Relaxed structures from a DFT study of Ga on Al's site at the threading edge (a-type) dislocation in AlN (P63mc)

They can include metastable forms and reference structures, such as a clean host or a free molecule. Learned potentials proposed many of the starting structures, and made any amorphous part.

The defect in the dipole's cell (Al339GaN340), relaxed in r2SCAN:
680
Lattice="26.4386 0 -0.0002 1.6211 26.9622 -0.0001 0 0 9.9566" pbc="T T T"
Al 20.37 21.89 0
N 8.981 9.061 1.821
N 22.19 16.232 1.84
N 20.89 19.108 1.832
N 23.499 19.088 1.832
N 18.919 0.208 1.899
N 22.188 0.181 1.899
N 15.621 0.346 1.9
N 25.482 0.266 1.898
N 2.368 0.423 1.897
N 12.298 0.54 1.9
N 5.696 0.588 1.899
N 8.997 0.649 1.901
N 20.569 2.834 1.895
N 23.808 2.847 1.895
N 0.641 2.942 1.896
N 17.324 2.906 1.897
N 3.958 3.104 1.898
N 14.033 3.062 1.899
N 7.323 3.302 1.902
N 10.68 3.28 1.902
N 19.007 5.524 1.892
N 22.189 5.489 1.891
N 25.38 5.533 1.892
N 15.802 5.636 1.897
N 2.167 5.656 1.897
N 12.528 5.843 1.905
N 5.463 5.871 1.906
N 8.983 6.246 1.931
N 20.658 8.192 1.882
N 23.725 8.192 1.882
N 17.613 8.286 1.883
N 26.778 8.29 1.883
N 3.335 8.478 1.88
N 14.625 8.465 1.881
N 11.751 8.738 1.858
N 6.205 8.764 1.856
N 22.191 10.886 1.873
N 19.209 10.955 1.875
N 25.176 10.952 1.874
N 1.681 11.141 1.877
N 16.269 11.141 1.878
N 4.585 11.387 1.872
N 13.367 11.376 1.873
N 7.483 11.628 1.858
N 10.477 11.621 1.859
N 20.716 13.609 1.863
N 23.665 13.602 1.863
N 17.805 13.815 1.874
N 26.58 13.804 1.873
N 3.051 14.043 1.876
N 14.897 14.044 1.877
N 5.981 14.247 1.872
N 11.972 14.245 1.872
N 8.978 14.316 1.87
N 25.056 16.445 1.863
N 19.327 16.468 1.866
N 1.511 16.703 1.877
N 16.431 16.717 1.878
N 4.459 16.892 1.878
N 13.488 16.898 1.878
N 7.464 16.989 1.877
N 10.488 16.991 1.877
N 26.306 19.349 1.876
N 18.068 19.373 1.878
N 2.839 19.522 1.881
N 15.099 19.542 1.882
N 5.89 19.634 1.883
N 12.055 19.646 1.883
N 8.975 19.678 1.883
N 20.359 21.874 1.893
N 23.971 21.852 1.893
N 27.324 22.048 1.898
N 17.025 22.09 1.899
N 4.154 22.21 1.893
N 13.779 22.247 1.894
N 7.375 22.305 1.891
N 10.574 22.319 1.891
N 22.168 24.47 1.905
N 25.499 24.547 1.903
N 18.839 24.594 1.904
N 2.399 24.718 1.897
N 15.514 24.791 1.899
N 5.705 24.874 1.896
N 12.232 24.929 1.897
N 8.976 24.956 1.896
Al 22.19 17.969 2.442
Ga 22.177 20.708 2.401
Al 18.934 2.016 2.475
Al 22.189 1.987 2.474
Al 25.46 2.066 2.475
Al 2.329 2.217 2.476
Al 15.652 2.151 2.475
Al 12.327 2.349 2.476
Al 5.668 2.393 2.476
Al 8.998 2.467 2.476
Al 20.59 4.632 2.476
Al 23.793 4.644 2.477
Al 0.58 4.736 2.478
Al 17.381 4.704 2.477
Al 3.854 4.894 2.48
Al 14.129 4.858 2.48
Al 7.222 5.099 2.497
Al 10.788 5.073 2.502
Al 19.105 7.32 2.48
Al 22.191 7.284 2.479
Al 25.283 7.329 2.48
Al 1.909 7.448 2.482
Al 16.05 7.431 2.482
Al 4.902 7.636 2.484
Al 13.061 7.615 2.484
Al 7.718 7.941 2.493
Al 10.229 7.919 2.49
Al 20.681 9.981 2.478
Al 23.702 9.982 2.478
Al 17.684 10.081 2.479
Al 26.704 10.084 2.479
Al 3.216 10.276 2.478
Al 14.738 10.266 2.478
Al 6.114 10.538 2.474
Al 11.839 10.519 2.474
Al 8.978 10.761 2.472
Al 19.209 12.738 2.475
Al 22.189 12.662 2.473
Al 25.174 12.733 2.475
Al 1.666 12.937 2.476
Al 16.283 12.939 2.476
Al 4.577 13.175 2.476
Al 13.374 13.167 2.475
Al 7.495 13.379 2.478
Al 10.459 13.374 2.478
Al 20.702 15.372 2.469
Al 23.674 15.364 2.469
Al 17.809 15.607 2.474
Al 26.575 15.592 2.473
Al 3.041 15.836 2.476
Al 14.905 15.839 2.476
Al 5.986 16.022 2.478
Al 11.965 16.021 2.478
Al 8.976 16.087 2.478
Al 24.97 18.225 2.466
Al 19.41 18.254 2.467
Al 1.408 18.497 2.476
Al 16.53 18.513 2.476
Al 4.395 18.677 2.476
Al 13.548 18.684 2.477
Al 7.443 18.771 2.476
Al 10.507 18.773 2.476
Al 18.611 21.113 2.454
Al 25.732 21.08 2.451
Al 2.576 21.294 2.468
Al 15.349 21.318 2.469
Al 5.791 21.417 2.472
Al 12.153 21.43 2.473
Al 8.977 21.463 2.473
Al 23.851 23.644 2.465
Al 20.479 23.666 2.466
Al 27.212 23.833 2.47
Al 17.129 23.881 2.471
Al 4.088 23.996 2.473
Al 13.841 24.038 2.473
Al 7.357 24.095 2.473
Al 10.596 24.111 2.474
Al 22.17 26.293 2.471
Al 18.867 26.404 2.473
Al 25.471 26.353 2.473
Al 2.359 26.511 2.474
Al 15.546 26.594 2.473
Al 5.683 26.67 2.474
Al 12.248 26.732 2.474
Al 8.977 26.758 2.474
N 7.688 7.847 4.344
N 10.261 7.831 4.344
N 8.977 10.731 4.33
N 20.69 15.343 4.345
N 23.684 15.335 4.344
N 22.186 17.911 4.303
N 19.414 18.225 4.348
N 24.966 18.195 4.345
N 18.932 2.035 4.386
N 22.19 2.007 4.385
N 25.462 2.09 4.385
N 2.331 2.246 4.386
N 15.649 2.174 4.388
N 5.672 2.421 4.391
N 12.321 2.375 4.392
N 8.997 2.49 4.392
N 20.591 4.644 4.38
N 17.384 4.717 4.383
N 23.792 4.658 4.38
N 0.576 4.753 4.382
N 3.849 4.915 4.387
N 14.133 4.875 4.387
N 7.234 5.128 4.394
N 10.767 5.107 4.394
N 19.11 7.317 4.372
N 22.192 7.285 4.372
N 25.278 7.328 4.371
N 1.894 7.44 4.37
N 16.064 7.421 4.371
N 4.869 7.611 4.364
N 13.092 7.588 4.365
N 20.679 9.971 4.365
N 23.704 9.973 4.365
N 17.678 10.065 4.367
N 26.71 10.069 4.366
N 14.733 10.244 4.367
N 3.221 10.255 4.366
N 6.118 10.508 4.355
N 11.835 10.489 4.356
N 22.189 12.647 4.357
N 19.195 12.718 4.36
N 25.186 12.714 4.36
N 1.68 12.916 4.365
N 16.269 12.917 4.366
N 13.36 13.145 4.364
N 4.59 13.153 4.363
N 7.503 13.359 4.354
N 10.451 13.354 4.354
N 17.798 15.585 4.361
N 26.585 15.571 4.36
N 3.05 15.817 4.367
N 14.896 15.819 4.368
N 5.992 16.009 4.364
N 11.957 16.007 4.365
N 8.976 16.076 4.363
N 1.398 18.482 4.369
N 16.539 18.497 4.37
N 4.391 18.671 4.373
N 13.552 18.676 4.373
N 7.442 18.769 4.372
N 10.508 18.77 4.372
N 18.635 21.121 4.397
N 25.705 21.09 4.396
N 2.563 21.305 4.387
N 15.361 21.326 4.387
N 5.787 21.429 4.382
N 12.159 21.439 4.382
N 8.977 21.473 4.38
N 20.483 23.684 4.392
N 23.845 23.661 4.392
N 17.129 23.903 4.389
N 27.21 23.859 4.388
N 4.088 24.021 4.386
N 7.358 24.116 4.384
N 10.597 24.129 4.384
N 13.841 24.058 4.386
N 22.169 26.313 4.39
N 18.865 26.426 4.39
N 25.471 26.377 4.389
N 2.361 26.541 4.387
N 15.541 26.62 4.389
N 5.686 26.699 4.387
N 8.978 26.782 4.387
N 12.246 26.755 4.388
N 22.176 20.734 4.484
Al 12.539 5.85 4.94
Al 5.448 5.879 4.939
Al 8.978 6.303 4.862
Al 8.98 9.002 4.942
Al 18.916 0.232 4.963
Al 22.189 0.205 4.963
Al 25.485 0.294 4.963
Al 15.617 0.372 4.963
Al 2.371 0.453 4.963
Al 5.698 0.613 4.962
Al 12.295 0.564 4.961
Al 8.996 0.67 4.96
Al 17.323 2.926 4.962
Al 20.569 2.853 4.963
Al 23.81 2.868 4.962
Al 0.641 2.967 4.962
Al 3.957 3.13 4.96
Al 14.032 3.085 4.959
Al 7.323 3.327 4.953
Al 10.678 3.307 4.953
Al 19.011 5.533 4.961
Al 22.19 5.5 4.962
Al 25.377 5.545 4.961
Al 15.813 5.645 4.957
Al 2.156 5.668 4.956
Al 20.659 8.189 4.965
Al 23.724 8.191 4.964
Al 17.616 8.278 4.965
Al 26.775 8.284 4.965
Al 14.631 8.448 4.965
Al 3.328 8.463 4.965
Al 6.209 8.727 4.956
Al 11.748 8.703 4.956
Al 19.202 10.941 4.966
Al 22.191 10.876 4.966
Al 25.183 10.939 4.966
Al 1.691 11.123 4.965
Al 16.26 11.122 4.965
Al 4.597 11.364 4.964
Al 13.355 11.352 4.964
Al 7.494 11.598 4.962
Al 10.465 11.592 4.962
Al 20.708 13.59 4.965
Al 23.672 13.584 4.965
Al 17.792 13.794 4.964
Al 26.592 13.784 4.964
Al 3.065 14.021 4.965
Al 14.882 14.021 4.965
Al 5.994 14.228 4.966
Al 11.958 14.224 4.966
Al 8.978 14.3 4.964
Al 22.189 16.206 4.953
Al 19.326 16.443 4.961
Al 25.056 16.421 4.962
Al 1.515 16.683 4.967
Al 16.427 16.695 4.967
Al 4.464 16.877 4.969
Al 13.482 16.881 4.969
Al 7.466 16.98 4.968
Al 10.486 16.981 4.968
Al 20.936 19.042 4.985
Al 23.454 19.017 4.986
Al 18.103 19.348 4.974
Al 26.269 19.324 4.973
Al 2.822 19.513 4.972
Al 15.115 19.531 4.972
Al 5.885 19.633 4.97
Al 12.061 19.643 4.97
Al 8.975 19.678 4.969
Al 20.369 21.896 5.006
Al 23.953 21.869 5
Al 17.032 22.107 4.97
Al 27.316 22.069 4.97
Al 4.15 22.227 4.967
Al 7.374 22.319 4.966
Al 10.576 22.331 4.966
Al 13.783 22.259 4.967
Al 22.168 24.496 4.965
Al 18.835 24.617 4.966
Al 25.501 24.571 4.966
Al 2.4 24.746 4.966
Al 15.511 24.814 4.965
Al 5.707 24.899 4.965
Al 12.231 24.948 4.964
Al 8.977 24.976 4.964
N 11.751 8.738 6.836
N 6.205 8.764 6.835
N 8.981 9.061 6.8
N 7.483 11.628 6.836
N 10.477 11.621 6.837
N 20.716 13.609 6.841
N 23.665 13.603 6.841
N 5.981 14.247 6.85
N 8.978 14.316 6.848
N 22.19 16.231 6.812
N 19.331 16.472 6.843
N 25.051 16.45 6.841
N 20.904 19.13 6.835
N 23.482 19.113 6.833
N 18.919 0.208 6.878
N 22.188 0.181 6.877
N 15.622 0.345 6.878
N 25.481 0.265 6.877
N 2.368 0.422 6.876
N 12.299 0.54 6.878
N 5.696 0.588 6.877
N 8.997 0.649 6.879
N 20.569 2.834 6.873
N 23.808 2.847 6.873
N 0.641 2.942 6.875
N 17.324 2.906 6.875
N 3.958 3.104 6.876
N 14.033 3.062 6.877
N 7.323 3.302 6.88
N 10.68 3.28 6.88
N 19.007 5.524 6.871
N 22.189 5.489 6.869
N 25.38 5.533 6.871
N 15.802 5.636 6.876
N 2.167 5.656 6.876
N 12.528 5.843 6.884
N 5.463 5.871 6.884
N 8.983 6.246 6.91
N 20.658 8.192 6.861
N 23.725 8.193 6.861
N 17.613 8.286 6.861
N 26.778 8.29 6.861
N 3.334 8.478 6.858
N 14.625 8.465 6.859
N 22.191 10.886 6.851
N 19.209 10.955 6.853
N 25.176 10.952 6.853
N 1.681 11.142 6.856
N 16.27 11.142 6.856
N 4.585 11.388 6.85
N 13.367 11.376 6.851
N 17.806 13.817 6.853
N 26.579 13.806 6.852
N 3.05 14.043 6.854
N 14.897 14.044 6.855
N 11.972 14.245 6.85
N 1.509 16.704 6.855
N 16.433 16.718 6.856
N 4.458 16.892 6.856
N 13.488 16.898 6.856
N 7.463 16.989 6.855
N 10.488 16.991 6.856
N 18.072 19.374 6.853
N 26.301 19.35 6.851
N 2.836 19.522 6.859
N 15.101 19.542 6.86
N 5.89 19.634 6.861
N 12.056 19.646 6.861
N 8.975 19.678 6.861
N 23.942 21.837 6.892
N 20.387 21.859 6.891
N 27.322 22.048 6.876
N 17.028 22.089 6.877
N 4.154 22.21 6.871
N 13.78 22.246 6.872
N 7.374 22.305 6.87
N 10.575 22.319 6.87
N 22.168 24.472 6.881
N 25.497 24.543 6.881
N 18.842 24.591 6.881
N 2.398 24.717 6.876
N 15.514 24.791 6.877
N 5.705 24.874 6.874
N 12.233 24.928 6.875
N 8.976 24.956 6.874
Al 22.189 20.659 7.348
Al 20.703 15.371 7.448
Al 23.673 15.363 7.448
Al 22.188 17.958 7.427
Al 24.963 18.232 7.442
Al 19.417 18.259 7.444
Al 18.619 21.114 7.431
Al 25.725 21.082 7.43
Al 2.574 21.294 7.446
Al 15.35 21.318 7.447
Al 23.846 23.638 7.445
Al 20.484 23.66 7.444
Al 27.211 23.833 7.449
Al 17.131 23.88 7.449
Al 18.934 2.016 7.453
Al 22.189 1.987 7.453
Al 25.46 2.065 7.454
Al 2.329 2.217 7.454
Al 15.652 2.151 7.454
Al 12.327 2.349 7.454
Al 5.668 2.393 7.454
Al 8.998 2.467 7.454
Al 20.59 4.632 7.455
Al 23.793 4.644 7.455
Al 0.579 4.736 7.456
Al 17.381 4.704 7.455
Al 3.854 4.894 7.458
Al 14.13 4.857 7.458
Al 7.222 5.099 7.475
Al 10.788 5.073 7.48
Al 19.105 7.32 7.458
Al 22.191 7.284 7.457
Al 25.283 7.329 7.458
Al 1.909 7.448 7.461
Al 16.05 7.432 7.46
Al 4.902 7.637 7.462
Al 13.061 7.615 7.463
Al 7.718 7.941 7.471
Al 10.229 7.919 7.468
Al 20.681 9.981 7.456
Al 23.702 9.982 7.456
Al 17.684 10.081 7.457
Al 26.704 10.084 7.457
Al 3.216 10.276 7.456
Al 14.739 10.266 7.456
Al 6.114 10.538 7.453
Al 11.839 10.519 7.452
Al 8.978 10.761 7.451
Al 19.209 12.738 7.454
Al 22.189 12.662 7.452
Al 25.174 12.733 7.453
Al 1.665 12.938 7.454
Al 16.284 12.94 7.454
Al 4.576 13.175 7.454
Al 13.374 13.167 7.454
Al 7.495 13.379 7.456
Al 10.459 13.374 7.456
Al 17.811 15.61 7.452
Al 26.572 15.595 7.452
Al 3.039 15.836 7.455
Al 14.907 15.84 7.455
Al 5.985 16.022 7.456
Al 11.965 16.021 7.456
Al 8.976 16.087 7.456
Al 1.403 18.498 7.455
Al 16.534 18.514 7.455
Al 4.394 18.677 7.455
Al 13.55 18.684 7.455
Al 7.443 18.771 7.454
Al 10.507 18.773 7.455
Al 5.791 21.417 7.45
Al 12.154 21.43 7.451
Al 8.977 21.463 7.452
Al 4.088 23.996 7.451
Al 13.841 24.038 7.451
Al 7.357 24.095 7.452
Al 10.596 24.11 7.452
Al 22.17 26.293 7.45
Al 18.868 26.401 7.451
Al 25.47 26.351 7.451
Al 2.358 26.51 7.452
Al 15.546 26.593 7.452
Al 5.683 26.67 7.452
Al 12.248 26.732 7.452
Al 8.977 26.758 7.452
N 19.11 7.317 9.35
N 22.192 7.285 9.35
N 25.278 7.328 9.349
N 1.894 7.44 9.348
N 16.064 7.421 9.349
N 4.869 7.611 9.342
N 13.092 7.588 9.343
N 7.688 7.847 9.322
N 10.261 7.831 9.322
N 20.678 9.971 9.344
N 23.704 9.972 9.343
N 17.678 10.064 9.345
N 26.71 10.069 9.344
N 14.733 10.244 9.345
N 3.221 10.255 9.344
N 6.118 10.508 9.333
N 11.835 10.49 9.335
N 8.977 10.731 9.309
N 22.189 12.646 9.335
N 19.195 12.717 9.338
N 25.187 12.713 9.338
N 1.68 12.916 9.343
N 16.269 12.917 9.344
N 13.36 13.145 9.343
N 4.59 13.153 9.342
N 7.503 13.359 9.332
N 10.451 13.354 9.332
N 20.691 15.341 9.323
N 23.684 15.334 9.323
N 17.799 15.585 9.34
N 26.585 15.571 9.338
N 3.05 15.817 9.345
N 14.896 15.82 9.346
N 5.992 16.009 9.343
N 11.957 16.007 9.343
N 8.976 16.076 9.342
N 22.187 17.898 9.28
N 19.413 18.223 9.321
N 24.969 18.193 9.317
N 1.398 18.482 9.348
N 16.54 18.497 9.349
N 18.932 2.035 9.364
N 22.19 2.007 9.363
N 25.462 2.089 9.363
N 2.331 2.246 9.365
N 15.649 2.174 9.366
N 5.672 2.421 9.369
N 12.321 2.375 9.37
N 8.997 2.49 9.37
N 20.591 4.644 9.359
N 17.384 4.717 9.361
N 23.792 4.658 9.358
N 0.576 4.753 9.36
N 3.849 4.915 9.365
N 14.133 4.875 9.366
N 7.234 5.128 9.373
N 10.767 5.107 9.372
N 4.391 18.671 9.351
N 13.552 18.676 9.351
N 7.442 18.769 9.35
N 10.508 18.77 9.35
N 22.182 20.719 9.381
N 18.632 21.119 9.371
N 25.709 21.088 9.372
N 2.563 21.305 9.365
N 15.361 21.326 9.365
N 5.787 21.429 9.36
N 12.158 21.439 9.36
N 8.977 21.473 9.359
N 20.483 23.688 9.369
N 23.844 23.663 9.37
N 17.13 23.903 9.368
N 27.21 23.858 9.366
N 4.088 24.021 9.364
N 7.358 24.116 9.362
N 10.597 24.129 9.362
N 13.841 24.058 9.364
N 22.169 26.314 9.369
N 18.865 26.426 9.368
N 25.471 26.376 9.367
N 2.361 26.541 9.365
N 15.541 26.62 9.367
N 5.686 26.699 9.366
N 8.978 26.782 9.366
N 12.246 26.755 9.366
Al 8.978 6.303 9.84
Al 18.916 0.232 9.941
Al 22.189 0.205 9.941
Al 25.485 0.294 9.941
Al 15.617 0.372 9.941
Al 2.371 0.453 9.941
Al 5.698 0.613 9.94
Al 12.295 0.564 9.94
Al 8.996 0.67 9.939
Al 17.323 2.926 9.94
Al 20.569 2.853 9.941
Al 23.81 2.868 9.941
Al 0.641 2.967 9.94
Al 3.957 3.13 9.938
Al 14.032 3.085 9.938
Al 7.323 3.327 9.932
Al 10.678 3.307 9.931
Al 19.011 5.533 9.939
Al 22.19 5.5 9.94
Al 25.377 5.545 9.939
Al 15.812 5.645 9.935
Al 2.156 5.668 9.935
Al 12.539 5.85 9.919
Al 5.448 5.879 9.918
Al 20.659 8.189 9.943
Al 23.724 8.191 9.943
Al 17.616 8.278 9.943
Al 26.775 8.284 9.943
Al 14.631 8.448 9.943
Al 3.328 8.463 9.943
Al 6.209 8.727 9.934
Al 11.748 8.703 9.934
Al 8.98 9.002 9.92
Al 19.202 10.941 9.944
Al 22.191 10.875 9.944
Al 25.183 10.939 9.944
Al 1.691 11.123 9.943
Al 16.26 11.122 9.943
Al 4.597 11.364 9.942
Al 13.355 11.352 9.942
Al 7.494 11.598 9.94
Al 10.465 11.592 9.94
Al 20.708 13.589 9.943
Al 23.672 13.583 9.943
Al 17.793 13.794 9.942
Al 26.592 13.784 9.942
Al 3.065 14.021 9.943
Al 14.883 14.021 9.943
Al 5.994 14.228 9.944
Al 11.959 14.224 9.944
Al 8.978 14.3 9.943
Al 22.189 16.201 9.938
Al 19.327 16.444 9.939
Al 25.055 16.421 9.94
Al 1.515 16.683 9.945
Al 16.428 16.695 9.945
Al 4.464 16.877 9.947
Al 13.482 16.881 9.947
Al 7.465 16.98 9.946
Al 10.486 16.981 9.946
Al 20.94 19.044 9.942
Al 23.453 19.016 9.948
Al 5.885 19.633 9.948
Al 12.061 19.643 9.948
Al 8.975 19.678 9.947
Al 17.032 22.106 9.947
Al 27.315 22.068 9.947
Al 4.15 22.227 9.946
Al 7.374 22.319 9.945
Al 10.576 22.331 9.944
Al 13.783 22.259 9.945
Al 22.168 24.496 9.944
Al 18.836 24.617 9.944
Al 25.5 24.57 9.944
Al 2.4 24.746 9.944
Al 15.511 24.814 9.943
Al 5.707 24.899 9.943
Al 12.231 24.948 9.942
Al 8.977 24.976 9.942
Al 18.105 19.346 9.952
Al 26.268 19.322 9.952
Al 2.822 19.513 9.95
Al 15.115 19.531 9.95
Al 23.946 21.861 9.953
